Relaxed structures from a DFT study of these cases:
- the reaction O-H* + Hf(OtBu)4 → O-Hf(OtBu)3* + tBuOH (Hf(OtBu)4 = tetrakis(tert-butoxo)hafnium) at a full inhibitor layer of (dimethylamino)trimethylsilane (bound by SiMe3(NMe2) + H* → SiC3H9* + C2H7N; 2.8 per nm²), less one molecule per cell, on amorphous SiO2 with 4.1 OH per nm²
- tetrakis(tert-butoxo)hafnium adsorbed on a full inhibitor layer of (dimethylamino)trimethylsilane (bound by SiMe3(NMe2) + H* → SiC3H9* + C2H7N; 2.8 per nm²), less one molecule per cell, on amorphous SiO2 with 4.1 OH per nm²
- the reaction O-[C3H9Si]* + Hf(OtBu)4 → O-Hf(OtBu)3* + [C3H9Si]OtBu (Hf(OtBu)4 = tetrakis(tert-butoxo)hafnium) at a full inhibitor layer of (dimethylamino)trimethylsilane (bound by SiMe3(NMe2) + H* → SiC3H9* + C2H7N; 2.8 per nm²), less one molecule per cell, on amorphous SiO2 with 4.1 OH per nm²
- the reaction O-[C3H9Si]* + Hf(OtBu)4 → O-Hf(OtBu)3* + [C3H9Si]OtBu (Hf(OtBu)4 = tetrakis(tert-butoxo)hafnium) at a full inhibitor layer of (dimethylamino)trimethylsilane (bound by SiMe3(NMe2) + H* → SiC3H9* + C2H7N; 2.8 per nm²) on amorphous SiO2 with 4.1 OH per nm²
- the reaction O-H* + Hf(OtBu)4 → O-Hf(OtBu)3* + tBuOH (Hf(OtBu)4 = tetrakis(tert-butoxo)hafnium) at a full inhibitor layer of (dimethylamino)trimethylsilane (bound by SiMe3(NMe2) + H* → SiC3H9* + C2H7N; 2.8 per nm²) on amorphous SiO2 with 4.1 OH per nm²
- tetrakis(tert-butoxo)hafnium adsorbed on a full inhibitor layer of (dimethylamino)trimethylsilane (bound by SiMe3(NMe2) + H* → SiC3H9* + C2H7N; 2.8 per nm²) on amorphous SiO2 with 4.1 OH per nm²

They can include metastable forms and reference structures, such as a clean host or a free molecule. Learned potentials proposed many of the starting structures, and made any amorphous part.

A slab (C28H80HfO64Si33), relaxed in r2SCAN+rVV10 with the first 34 atoms held:
206
Lattice="12.0481 0 0 -0.1842 12.0409 0 0 0 35" pbc="T T F"
H 6.495 8.504 6
H 1.397 2.37 6.221
H 5.891 4.253 6.189
H 11.44 11.547 6.236
O 0.269 11.591 6.618
O 0.771 2.226 6.933
O 8.161 3.645 7.092
H 10.633 4.226 7.212
Si 6.606 3.958 7.436
Si 6.571 8.685 7.449
Si 0.771 0.764 7.654
O 7.192 10.182 7.743
H 2.94 4.14 7.884
Si 9.444 3.98 8.027
O 5.941 2.668 8.147
O 7.549 7.546 8.092
O 5.076 8.57 8.086
O 2.237 0.405 8.21
O 6.488 5.182 8.481
O 9.145 0.083 8.704
O 11.695 0.874 8.784
O 9.067 5.368 8.81
O 3.884 10.753 8.875
O 9.703 2.679 8.951
Si 7.654 6.183 8.968
Si 7.948 10.878 9.001
Si 3.326 0.06 9.346
Si 10.2 1.178 9.301
Si 4.285 9.267 9.312
O 8.806 9.659 9.647
O 2.968 8.441 9.835
O 6.863 11.426 10.101
O 5.329 9.28 10.562
O 2.308 11.819 10.685
Si 3.016 4.296 9.327
O 3.033 5.893 9.457
O 4.473 1.16 9.662
Si 5.362 2.513 9.66
O 4.378 3.739 9.993
O 1.797 3.595 10.136
O 7.334 6.43 10.529
Si 2.859 7.018 10.571
O 6.552 2.629 10.761
O 10.349 1.11 10.911
Si 9.212 9.507 11.206
O 1.411 6.758 11.268
O 10.666 10.125 11.457
O 11.782 3.248 11.614
O 4.141 7.032 11.581
O 9.06 3.186 11.748
Si 1.353 3.311 11.672
O 9.069 7.978 11.667
Si 7.103 11.482 11.722
Si 10.467 2.369 11.941
Si 7.746 7.076 11.941
Si 5.001 8.385 11.917
Si 7.617 2.463 11.968
Si 2.012 0.304 12.128
O 7.914 0.877 12.079
O 8.166 10.346 12.099
O 2.049 1.935 12.208
O 0.301 11.926 12.379
O 6.452 7.939 12.495
O 1.817 4.568 12.619
Si 1.216 6.084 12.74
Si 11.365 10.721 12.786
O 5.891 11.255 12.777
O 4.036 9.232 12.9
O 8.159 6.004 13.07
O 2.746 11.596 13.232
O 0.203 9.465 13.292
O 7.084 2.894 13.438
O 11.794 5.939 13.413
O 10.651 1.883 13.463
O 1.896 7.237 13.68
O 10.283 11.341 13.841
Si 3.352 10.266 13.945
Si 1.061 8.521 14.28
H 7.653 8.609 14.383
Si 5.899 11.355 14.424
Si 10.154 0.766 14.527
H 4.193 2.905 14.537
H 4.741 4.585 14.641
Si 8.429 6.455 14.625
O 8.375 8.065 14.717
O 6.068 0.876 14.817
Si 7.224 2.005 14.804
O 2.228 9.5 14.833
O 8.62 1.184 14.881
H 1.697 1.255 14.943
Si 11.483 6.311 14.988
O 4.495 10.757 14.962
O 7.103 10.536 15.102
C 4.304 3.759 15.21
O 9.91 6.074 15.163
O -0.059 7.863 15.255
H 3.3 4.057 15.518
O 7.333 5.753 15.57
H 1.135 2.753 15.687
H 7.345 4.787 15.662
O 10.915 0.826 15.923
C 1.499 1.744 15.901
H 3.241 6.331 15.946
H 9.784 9.68 15.91
O 6.919 2.996 16.052
O 0.273 5.438 16.057
H 0.25 10.401 16.293
H 2.454 1.82 16.418
H 2.605 7.853 16.575
Si 5.373 3.355 16.681
H 6.697 7.762 16.703
Si 7.475 10.14 16.706
Si 0.234 0.767 16.844
C 2.765 6.799 16.808
H 5.368 8.905 16.943
C 9.306 9.858 16.871
H 4.546 1.022 17.072
C 0.586 11.041 17.109
C 6.413 8.694 17.19
H 1.674 10.953 17.175
H 9.781 10.718 17.346
H 5.709 5.732 17.372
Si 1.193 5.964 17.362
H 7.649 0.471 17.516
H 9.491 8.982 17.499
H 3.485 6.766 17.63
C 4.736 1.913 17.671
H 8.397 4.642 17.725
H 2.084 3.684 17.785
H -0.065 8.051 17.823
C 7.007 11.564 17.811
C 5.503 4.78 17.858
H 5.927 11.697 17.86
H 10.102 4.264 17.992
H 0.154 10.639 18.027
H 3.804 2.209 18.161
H 9.492 5.898 18.297
H 6.461 8.537 18.271
H 11.329 2.452 18.39
C 1.585 4.456 18.372
C 9.252 4.836 18.371
H 4.539 4.858 18.369
C 0.247 7.183 18.408
C 11.796 1.472 18.495
H 5.443 1.656 18.462
H 6.257 4.629 18.632
H 0.677 4.022 18.79
H 7.352 11.333 18.824
H 11.412 6.748 18.877
H 3.929 8.601 18.941
H 11.066 0.802 18.959
H 0.597 1.564 19.176
H 2.237 4.722 19.208
H 0.906 7.543 19.205
H 7.55 2.89 19.267
H 9.195 2.333 19.594
H 10.881 9.399 19.731
C 8.923 4.471 19.814
H 4.729 9.933 19.784
H 9.586 10.599 19.829
C 8.421 3.034 19.909
C 4 9.127 19.893
H 3.025 9.566 20.121
H 3.399 6.472 20.172
O 7.883 5.336 20.26
H 10.966 4.024 20.418
C 10.339 10.062 20.407
C 10.137 4.669 20.719
H 10.473 5.708 20.675
O 5.696 7.626 20.656
H 11.041 10.787 20.827
H 8.137 2.8 20.938
O 8.807 8.303 20.902
C 4.432 8.17 20.999
C 3.441 7.015 21.118
Hf 7.435 6.969 21.198
H 2.439 7.376 21.36
C 9.674 9.248 21.511
H 11.319 7.854 21.661
H 9.877 4.432 21.754
H 8.087 10.673 21.83
H 3.758 6.321 21.9
H 5.271 9.734 22.23
C 10.724 8.49 22.321
C 4.558 8.912 22.327
C 8.843 10.149 22.419
H 3.596 9.325 22.64
H 11.395 9.18 22.837
H 9.468 10.892 22.92
O 7.388 6.637 23.081
H 10.236 7.857 23.066
H 4.918 8.235 23.104
H 8.339 9.55 23.182
H 8.286 4.244 23.747
H 5.805 4.636 23.804
H 9.402 5.487 24.341
C 7.321 6.069 24.375
H 5.163 6.168 24.422
C 8.425 5.024 24.498
C 5.95 5.422 24.549
H 8.491 7.661 25.254
H 6.743 7.95 25.263
C 7.516 7.19 25.392
H 8.416 4.561 25.487
H 5.849 4.98 25.542
H 7.458 6.805 26.412

A slab (C24H70HfO63Si33), relaxed in r2SCAN+rVV10 with the first 34 atoms held:
191
Lattice="12.0481 0 0 -0.1842 12.0409 0 0 0 35" pbc="T T F"
H 6.495 8.504 6
H 1.397 2.37 6.221
H 5.891 4.253 6.189
H 11.44 11.547 6.236
O 0.269 11.591 6.618
O 0.771 2.226 6.933
O 8.161 3.645 7.092
H 10.633 4.226 7.212
Si 6.606 3.958 7.436
Si 6.571 8.685 7.449
Si 0.771 0.764 7.654
O 7.192 10.182 7.743
H 2.94 4.14 7.884
Si 9.444 3.98 8.027
O 5.941 2.668 8.147
O 7.549 7.546 8.092
O 5.076 8.57 8.086
O 2.237 0.405 8.21
O 6.488 5.182 8.481
O 9.145 0.083 8.704
O 11.695 0.874 8.784
O 9.067 5.368 8.81
O 3.884 10.753 8.875
O 9.703 2.679 8.951
Si 7.654 6.183 8.968
Si 7.948 10.878 9.001
Si 3.326 0.06 9.346
Si 10.2 1.178 9.301
Si 4.285 9.267 9.312
O 8.806 9.659 9.647
O 2.968 8.441 9.835
O 6.863 11.426 10.101
O 5.329 9.28 10.562
O 2.308 11.819 10.685
Si 3.031 4.301 9.322
O 3.06 5.897 9.438
O 4.469 1.16 9.661
Si 5.36 2.509 9.65
O 4.386 3.738 9.997
O 1.81 3.607 10.129
O 7.364 6.367 10.587
Si 2.859 7.014 10.555
O 6.577 2.616 10.712
O 10.35 1.106 10.909
O 1.398 6.752 11.219
Si 9.195 9.459 11.21
O 10.658 10.062 11.465
O 11.775 3.27 11.558
O 4.124 7.031 11.584
O 9.072 3.191 11.72
Si 1.343 3.324 11.656
O 9.028 7.929 11.652
Si 7.118 11.477 11.705
Si 10.479 2.382 11.915
Si 7.631 2.462 11.919
Si 4.971 8.397 11.908
Si 7.697 7.066 12.035
Si 1.991 0.311 12.116
O 7.92 0.875 12.067
O 8.171 10.338 12.098
O 2.019 1.942 12.2
O 0.281 11.913 12.33
O 6.41 7.983 12.494
O 1.779 4.582 12.614
Si 1.185 6.104 12.695
O 5.866 11.243 12.705
Si 11.358 10.706 12.767
O 3.984 9.258 12.855
O 2.713 11.618 13.244
O 11.741 6.015 13.327
O 0.222 9.487 13.308
O 10.703 1.913 13.44
O 7.071 2.929 13.358
O 7.968 6.206 13.403
O 1.891 7.24 13.636
O 10.286 11.367 13.81
Si 3.339 10.281 13.924
H 4.709 4.322 14.296
Si 1.081 8.522 14.27
Si 5.888 11.379 14.336
H 4.057 2.681 14.39
O 8.859 8.427 14.399
H 8.197 9.132 14.369
Si 10.166 0.798 14.482
O 6.06 0.901 14.694
Si 7.228 2.027 14.704
O 8.627 1.217 14.784
Si 8.503 6.901 14.831
O 2.255 9.488 14.834
H 1.708 1.148 14.927
Si 11.48 6.333 14.921
O 4.51 10.765 14.917
C 4.243 3.59 14.964
O 7.135 10.612 15.014
O 9.921 6.181 15.197
H 3.269 3.988 15.262
O -0.012 7.854 15.263
H 1.161 2.648 15.676
O 10.881 0.842 15.91
C 1.502 1.631 15.886
O 0.312 5.364 15.871
H 3.201 6.427 15.931
H 9.825 10.32 15.861
O 6.894 2.963 15.963
H 0.136 10.319 16.125
O 7.649 6.819 16.202
H 2.449 1.685 16.421
Si 5.334 3.311 16.444
H 2.43 7.872 16.594
Si 7.535 10.471 16.647
H 5.787 5.678 16.743
C 9.309 9.951 16.746
Si 0.213 0.661 16.799
C 2.669 6.828 16.797
H 6.015 8.488 16.772
H 9.514 8.89 16.821
H 1.596 10.791 16.994
C 0.511 10.909 16.961
H 4.566 1.02 17.119
H 6.745 0.649 17.213
Si 1.15 5.835 17.238
H 8.504 0.672 17.297
H 5.247 9.954 17.329
C 5.5 4.869 17.418
C 6.187 9.395 17.358
C 7.618 0.072 17.499
C 4.715 1.984 17.61
H 2.505 3.817 17.581
H 3.37 6.833 17.633
H 9.741 10.439 17.619
H 9.244 2.967 17.845
H 4.581 5.137 17.926
H -0.065 7.871 17.878
H 0.092 10.47 17.868
H 3.767 2.281 18.062
H 0.849 3.537 18.08
C 1.654 4.267 18.092
H 6.264 4.686 18.179
Hf 7.611 6.82 18.289
C 0.052 6.879 18.317
H 5.424 1.842 18.43
H 6.359 9.154 18.409
C 11.862 1.256 18.516
H 11.421 2.249 18.536
H 7.619 2.774 18.489
H 11.101 6.458 18.456
H 7.371 11.96 18.58
C 8.666 2.885 18.768
O 8.53 5.255 18.865
H 11.138 0.569 18.965
H 1.935 4.444 19.132
O 8.769 8.169 19.057
H 0.703 1.261 19.152
H 10.968 4.31 19.207
H 3.916 8.388 19.233
H 8.976 1.984 19.3
H 0.503 6.995 19.308
H 3.579 5.915 19.471
O 6.123 6.967 19.527
H 10.372 10.371 19.456
C 8.864 4.111 19.639
H 11.237 8.854 19.748
H 8.014 10.587 19.939
C 10.319 4.222 20.078
C 10.47 9.523 20.132
C 4.312 8.372 20.249
C 9.143 8.787 20.29
H 4.695 4.949 20.449
C 4.143 5.889 20.4
H 4.949 9.249 20.381
H 6.901 4.038 20.541
C 5.092 7.082 20.499
H 10.616 3.335 20.641
H 10.469 5.098 20.707
H 7.088 9.301 20.721
C 8.061 9.788 20.678
C 7.947 4.043 20.856
H 3.477 8.451 20.948
H 10.135 7.055 21.088
H 10.793 9.906 21.103
H 3.427 5.913 21.225
H 8.14 3.132 21.427
H 8.398 7.106 21.428
C 9.304 7.707 21.354
H 8.11 4.9 21.509
H 8.274 10.234 21.652
C 5.701 7.092 21.901
H 6.379 7.934 22.038
H 6.252 6.168 22.08
H 9.51 8.151 22.331
H 4.91 7.169 22.649

A slab (C12H44O60Si33), relaxed in r2SCAN+rVV10 with the first 34 atoms held:
149
Lattice="12.0481 0 0 -0.1842 12.0409 0 0 0 27.5" pbc="T T F"
H 6.495 8.504 6
H 1.397 2.37 6.221
H 5.891 4.253 6.189
H 11.44 11.547 6.235
O 0.269 11.591 6.618
O 0.771 2.226 6.933
O 8.161 3.645 7.092
H 10.633 4.226 7.212
Si 6.606 3.958 7.436
Si 6.571 8.685 7.449
Si 0.771 0.764 7.654
O 7.192 10.182 7.743
H 2.94 4.14 7.884
Si 9.444 3.98 8.027
O 5.941 2.668 8.148
O 7.549 7.546 8.092
O 5.076 8.57 8.086
O 2.237 0.405 8.21
O 6.488 5.182 8.481
O 9.145 0.083 8.704
O 11.695 0.874 8.784
O 9.067 5.368 8.81
O 3.884 10.753 8.875
O 9.703 2.679 8.951
Si 7.654 6.183 8.968
Si 7.948 10.878 9
Si 3.326 0.06 9.347
Si 10.2 1.178 9.301
Si 4.285 9.267 9.312
O 8.806 9.659 9.647
O 2.968 8.441 9.835
O 6.863 11.426 10.101
O 5.329 9.28 10.562
O 2.308 11.819 10.685
Si 3.009 4.299 9.329
O 3.027 5.896 9.452
O 4.472 1.161 9.663
Si 5.358 2.517 9.659
O 4.372 3.741 9.99
O 1.794 3.608 10.153
O 7.299 6.457 10.515
Si 2.858 7.017 10.57
O 6.546 2.644 10.761
O 10.333 1.096 10.909
Si 9.212 9.49 11.214
O 1.415 6.77 11.272
O 10.682 10.05 11.504
O 11.748 3.249 11.581
O 4.146 7.028 11.573
Si 1.315 3.315 11.677
O 9.022 7.97 11.703
Si 7.109 11.478 11.719
O 9.049 3.176 11.768
Si 10.455 2.354 11.94
Si 7.689 7.079 11.941
Si 4.983 8.393 11.912
Si 7.6 2.466 11.975
Si 2.001 0.296 12.128
O 7.891 0.88 12.076
O 8.197 10.37 12.097
O 1.998 1.929 12.213
O 0.308 11.863 12.377
O 6.424 7.962 12.522
O 1.728 4.572 12.648
Si 1.183 6.112 12.745
Si 11.39 10.658 12.826
O 5.905 11.218 12.775
O 4.008 9.234 12.882
O 8.007 5.954 13.039
O 2.752 11.596 13.226
O 10.69 1.848 13.448
O 7.06 2.877 13.447
O 11.727 6.096 13.35
O 0.225 9.41 13.36
O 1.941 7.206 13.695
Si 3.36 10.271 13.942
O 10.336 11.306 13.899
Si 1.137 8.489 14.335
Si 5.914 11.329 14.418
Si 10.194 0.755 14.534
Si 8.334 6.159 14.627
H 6.669 7.626 14.734
O 6.068 0.852 14.8
O 8.642 1.14 14.83
Si 7.244 1.954 14.785
H 4.124 3.048 14.795
H 4.852 4.659 14.753
O 9.719 7.002 14.751
Si 11.253 6.532 14.868
O 2.282 9.491 14.87
H 1.913 0.73 14.991
O 4.508 10.746 14.951
O 7.1 10.529 15.143
O 7.099 6.977 15.303
C 4.395 3.912 15.407
O 8.636 4.803 15.41
O 0.098 7.818 15.374
H 1.418 2.321 15.56
H 7.953 4.188 15.734
H 3.469 4.337 15.801
O 10.941 0.882 15.944
C 1.675 1.308 15.885
O 11.514 5.338 15.898
O 6.988 2.893 16.081
H -0.08 10.218 16.08
H 9.726 9.648 16.179
H 2.587 1.362 16.481
H 8.815 8.247 16.722
Si 0.263 0.538 16.815
Si 5.55 3.442 16.786
Si 7.416 10.273 16.774
C 8.985 9.306 16.902
H 5.768 8.434 17.001
C 0.24 10.736 16.982
H 6.401 5.727 17.244
H 1.27 10.442 17.192
H 4.704 1.163 17.298
H 8.759 0.356 17.372
H 10.232 3.062 17.411
H 1.563 3.721 17.397
H 7.011 0.551 17.512
Si 11.573 5.157 17.548
C 5.973 9.368 17.527
H 5.065 9.974 17.514
H 1.955 5.421 17.667
C 7.651 11.895 17.664
C 6.023 4.894 17.839
H 11.658 10.37 17.795
C 4.848 2.091 17.856
H 9.276 4.449 17.919
C 1.267 4.617 17.944
H 9.409 9.424 17.902
C 10.242 3.955 18.039
H -0.085 7.557 18.083
H 3.877 2.405 18.249
H 10.25 7.151 18.193
H 5.15 5.251 18.392
C 11.257 6.785 18.396
C 0.106 1.207 18.543
H 0.169 2.289 18.614
H 6.784 4.612 18.57
H 6.197 9.118 18.568
H 5.497 1.881 18.709
H 7.707 11.69 18.738
H 11.211 0.89 18.996
H 1.4 4.422 19.012
H 0.918 0.782 19.142
H 10.338 3.644 19.082
H 11.348 6.658 19.479

A slab (C28H80HfO64Si33), relaxed in r2SCAN+rVV10 with the first 34 atoms held:
206
Lattice="12.0481 0 0 -0.1842 12.0409 0 0 0 35" pbc="T T F"
H 6.495 8.504 6
H 1.397 2.37 6.221
H 5.891 4.253 6.189
H 11.44 11.547 6.236
O 0.269 11.591 6.618
O 0.771 2.226 6.933
O 8.161 3.645 7.092
H 10.633 4.226 7.212
Si 6.606 3.958 7.436
Si 6.571 8.685 7.449
Si 0.771 0.764 7.654
O 7.192 10.182 7.743
H 2.94 4.14 7.884
Si 9.444 3.98 8.027
O 5.941 2.668 8.147
O 7.549 7.546 8.092
O 5.076 8.57 8.086
O 2.237 0.405 8.21
O 6.488 5.182 8.481
O 9.145 0.083 8.704
O 11.695 0.874 8.784
O 9.067 5.368 8.81
O 3.884 10.753 8.875
O 9.703 2.679 8.951
Si 7.654 6.183 8.968
Si 7.948 10.878 9.001
Si 3.326 0.06 9.346
Si 10.2 1.178 9.301
Si 4.285 9.267 9.312
O 8.806 9.659 9.647
O 2.968 8.441 9.835
O 6.863 11.426 10.101
O 5.329 9.28 10.562
O 2.308 11.819 10.685
Si 2.992 4.332 9.336
O 2.916 5.916 9.549
O 4.46 1.18 9.668
Si 5.348 2.537 9.663
O 4.373 3.778 9.972
O 1.79 3.616 10.15
O 7.293 6.479 10.507
Si 2.773 7.059 10.659
O 6.518 2.665 10.797
O 10.333 1.098 10.905
Si 9.243 9.487 11.199
O 1.35 6.838 11.443
O 10.726 10.049 11.413
O 11.736 3.301 11.528
O 4.091 7.066 11.631
O 9.055 3.175 11.747
Si 1.301 3.374 11.674
O 9.023 7.978 11.708
Si 7.143 11.459 11.711
Si 10.473 2.376 11.905
Si 7.683 7.087 11.941
Si 4.968 8.417 11.923
Si 7.611 2.46 11.976
Si 2.034 0.383 12.103
O 7.885 0.874 12.057
O 8.279 10.405 12.095
O 2.028 2.01 12.21
O 0.32 11.985 12.265
O 6.408 7.958 12.53
O 1.666 4.619 12.676
Si 11.516 10.687 12.667
O 5.971 11.116 12.776
Si 1.124 6.145 12.939
O 3.988 9.302 12.859
O 8 5.922 12.997
O 0.523 9.504 13.001
O 2.788 11.723 13.226
O 10.789 1.867 13.394
O 7.176 2.809 13.502
O 11.801 6.043 13.831
O 1.954 7.261 13.82
O 10.531 11.26 13.846
Si 3.379 10.372 13.913
Si 1.169 8.646 14.21
Si 6.016 11.187 14.418
Si 10.426 0.72 14.467
Si 8.373 6.042 14.585
O 9.606 7.086 14.685
O 6.325 0.694 14.805
O 8.866 0.999 14.795
Si 7.477 1.813 14.767
H 4.466 2.188 14.794
H 6.497 7.187 14.845
O 2.271 9.639 14.84
H 4.714 3.94 14.855
O 4.545 10.773 14.934
O -0.078 8.276 15.136
H 1.909 4.387 15.171
Si 11.14 6.867 15.179
O 7.103 10.273 15.168
H 0.162 4.142 15.282
O 8.883 4.672 15.259
O 7.014 6.547 15.346
H 2.027 0.092 15.413
C 4.493 3.053 15.456
H 1.253 2.808 15.559
C 1.124 3.881 15.724
H 8.248 4.089 15.71
O 11.287 0.944 15.803
H 2.961 6.261 15.773
H 3.49 3.165 15.861
H 11.152 10.116 15.984
O 7.26 2.676 16.119
H 9.418 8.803 16.414
C 1.933 0.291 16.481
H 2.378 1.267 16.658
C 3.464 6.091 16.724
O 11.2 6.428 16.709
H 4.415 6.625 16.699
Si 5.734 2.833 16.824
H 3.693 5.036 16.825
H 1.473 8.039 16.768
Si 7.366 10.075 16.819
Si 0.139 0.148 16.958
H 8.149 7.739 17.007
C 11.442 10.442 16.977
H 2.353 11.585 17.003
C 8.586 8.728 17.108
H 6.177 5.193 17.235
H 3.092 8.604 17.195
H 9.057 11.843 17.156
H 5.242 0.444 17.292
H 5.448 8.621 17.297
H 0.143 9.745 17.347
H 7.649 0.49 17.38
H 11.108 2.966 17.378
H 4.926 10.303 17.406
Si 1.071 4.224 17.546
C 2.227 8.045 17.549
H 10.601 4.564 17.596
C 5.745 9.62 17.629
H 10.569 10.335 17.615
C 8.063 11.642 17.552
C 5.325 1.356 17.882
C 5.994 4.324 17.869
C 2.633 6.624 17.872
C 11.324 3.845 17.993
O 1.388 5.82 18.012
H 8.986 8.806 18.122
H 3.317 3.477 18.191
H 4.364 1.516 18.374
H 1.81 8.541 18.415
H 2.191 2.157 18.459
C 2.311 3.235 18.528
H 6.893 4.146 18.456
C 11.823 0.835 18.65
H 5.197 4.563 18.568
H 7.033 6.487 18.609
H 8.158 11.503 18.635
H 6.068 1.2 18.666
H 5.869 9.579 18.715
H 10.743 0.893 18.815
H 0.196 1.804 18.862
Hf 11.402 6.494 18.883
H 11.097 3.593 19.023
C 3.356 6.582 19.204
H 4.237 7.224 19.155
H 1.227 10.481 19.26
H 0.179 0.142 19.386
O 9.53 6.558 19.351
H 8.482 4.246 19.465
H 3.676 5.574 19.467
O -0.113 8.239 19.5
H 2.255 3.515 19.578
C 7.175 6.828 19.629
H 7.229 7.918 19.617
H 10.606 10.551 19.556
H 2.696 6.951 19.99
C 8.459 6.269 20.23
H 6.31 6.532 20.227
C 1.216 10.082 20.274
C 8.417 4.753 20.427
H 2.121 9.487 20.413
O 11.928 5.475 20.488
C -0.025 9.224 20.524
C 10.741 10.049 20.509
H 0.64 2.85 20.589
H 9.889 9.388 20.669
H 7.508 4.434 20.941
H 9.281 4.442 21.015
H 1.249 10.917 20.977
H 2.369 4.722 21.08
H 11.03 3.038 21.169
H 10.753 10.804 21.299
C 0.03 3.234 21.402
H 8.612 8.029 21.486
C 0.266 4.729 21.632
C 8.678 6.945 21.582
C 1.745 4.974 21.934
H 0.97 7.868 21.874
C 0.12 8.551 21.881
H 9.653 6.683 21.982
H 11.269 7.987 22.117
H 1.918 6.023 22.179
H 0.284 2.673 22.304
H 7.913 6.624 22.293
H 10.447 4.904 22.741
H 0.277 9.3 22.66
H 2.065 4.369 22.786
C 11.504 5.136 22.866
H 11.613 6.197 23.079
H 11.866 4.58 23.734

A slab (C21H62HfO63Si32), relaxed in r2SCAN+rVV10 with the first 34 atoms held:
179
Lattice="12.0481 0 0 -0.1842 12.0409 0 0 0 35" pbc="T T F"
H 6.495 8.504 6
H 1.397 2.37 6.221
H 5.891 4.253 6.189
H 11.44 11.547 6.236
O 0.269 11.591 6.618
O 0.771 2.226 6.933
O 8.161 3.645 7.092
H 10.633 4.226 7.212
Si 6.606 3.958 7.436
Si 6.571 8.685 7.449
Si 0.771 0.764 7.654
O 7.192 10.182 7.743
H 2.94 4.14 7.884
Si 9.444 3.98 8.027
O 5.941 2.668 8.147
O 7.549 7.546 8.092
O 5.076 8.57 8.086
O 2.237 0.405 8.21
O 6.488 5.182 8.481
O 9.145 0.083 8.704
O 11.695 0.874 8.784
O 9.067 5.368 8.81
O 3.884 10.753 8.875
O 9.703 2.679 8.951
Si 7.654 6.183 8.968
Si 7.948 10.878 9.001
Si 3.326 0.06 9.346
Si 10.2 1.178 9.301
Si 4.285 9.267 9.312
O 8.806 9.659 9.647
O 2.968 8.441 9.835
O 6.863 11.426 10.101
O 5.329 9.28 10.562
O 2.308 11.819 10.685
Si 3.003 4.309 9.332
O 2.986 5.901 9.494
O 4.466 1.167 9.661
Si 5.35 2.521 9.655
O 4.373 3.753 9.984
O 1.794 3.601 10.146
O 7.329 6.441 10.532
Si 2.834 7.035 10.605
O 6.537 2.636 10.758
O 10.356 1.111 10.905
Si 9.232 9.488 11.202
O 1.403 6.801 11.347
O 10.717 10.034 11.444
O 11.756 3.3 11.586
O 4.133 7.048 11.598
O 9.051 3.201 11.697
Si 1.327 3.342 11.679
O 9.042 7.975 11.705
Si 7.13 11.479 11.712
Si 10.459 2.395 11.902
Si 7.619 2.471 11.945
Si 4.987 8.406 11.924
Si 7.715 7.078 11.96
Si 2.008 0.315 12.127
O 7.913 0.885 12.069
O 8.219 10.371 12.082
O 1.993 1.947 12.209
O 0.32 11.865 12.382
O 6.43 7.95 12.524
O 1.776 4.592 12.643
Si 1.226 6.127 12.831
Si 11.389 10.654 12.78
O 5.926 11.207 12.761
O 4.017 9.267 12.889
O 8.089 5.999 13.093
O 2.781 11.66 13.235
O 10.655 1.887 13.409
O 7.124 2.898 13.425
O 0.213 9.414 13.35
O 11.836 6.019 13.578
O 1.973 7.264 13.745
O 10.249 11.301 13.755
Si 3.377 10.324 13.942
H 4.299 3.275 14.205
H 5.16 4.815 14.309
Si 10.198 0.732 14.442
Si 1.149 8.553 14.356
Si 5.942 11.336 14.401
O 6.111 0.866 14.745
Si 8.434 6.175 14.685
Si 7.276 1.974 14.764
H 6.758 7.643 14.773
O 8.684 1.173 14.876
C 4.545 4.107 14.87
O 9.829 6.972 14.889
O 2.271 9.59 14.872
H 0.477 3.326 14.956
O 4.535 10.773 14.953
H 1.764 2.112 15.084
H 3.606 4.609 15.123
Si 11.375 6.551 15.08
O 7.126 10.538 15.129
O 7.215 7.022 15.351
O 8.685 4.795 15.461
O 0.152 7.928 15.453
O 11.125 0.712 15.735
C 1.07 2.736 15.657
H 7.963 4.203 15.744
O 6.927 2.935 16.026
H 1.671 3.427 16.252
O 11.697 5.526 16.266
Si 5.393 3.55 16.429
H 9.899 10.402 16.361
H 9.332 8.734 16.487
H 4.232 1.363 16.665
Si -0.009 1.667 16.729
Si 7.468 10.346 16.764
C 9.209 9.74 16.89
H 6.338 5.733 17.083
H 1.166 11.702 17.061
H 10.315 3.398 17.165
H 6.282 8.185 17.162
H 8.221 0.678 17.326
C 4.412 2.234 17.3
H 5.199 9.579 17.31
H 2.337 9.113 17.398
C 6.205 9.209 17.523
H 6.497 0.367 17.551
H 3.441 2.655 17.58
C 5.691 4.992 17.553
C 1.019 0.475 17.713
C 10.786 2.599 17.748
C 7.31 11.978 17.658
H 4.739 5.485 17.771
H 11.903 9.302 17.803
H 9.512 9.731 17.939
H 9.99 1.91 18.044
H 8.388 6.43 18.024
H 1.904 0.949 18.132
H 4.906 1.902 18.216
Hf 0.119 5.555 18.217
H 0.448 0.035 18.531
H 6.136 4.69 18.503
C 2.487 9.069 18.477
O 1.144 7.11 18.615
H 6.328 9.197 18.609
H 11.202 3.008 18.671
H 3.389 8.488 18.677
H 7.475 11.803 18.726
H 2.638 10.086 18.845
O 1.268 4.136 18.94
C 0.001 9.179 18.876
H 8.521 4.065 18.973
C 8.462 6.798 19.049
H 8.906 7.794 19.025
O 10.575 5.721 19.235
C 1.289 8.421 19.156
H 11.204 8.616 19.28
H 0.016 10.163 19.346
H 3.884 4.142 19.542
H 7.453 6.877 19.458
H 2.706 2.007 19.77
C 9.319 5.856 19.883
C 8.682 4.474 19.971
H 3.115 5.673 19.983
C 1.853 3.939 20.235
C 3.216 4.621 20.257
H 1.046 1.937 20.387
C 2.008 2.444 20.484
H 9.333 3.791 20.522
H 7.721 4.529 20.488
C 1.519 8.312 20.66
H 2.396 7.7 20.874
H 0.795 5.607 21.136
H 0.65 7.863 21.147
H 1.677 9.303 21.09
H 3.668 4.557 21.25
H 10.06 7.4 21.199
H -0.047 4.054 21.261
C 0.932 4.536 21.297
C 9.562 6.431 21.274
H 2.395 2.266 21.49
H 8.616 6.57 21.802
H 10.192 5.761 21.861
H 1.35 4.397 22.296
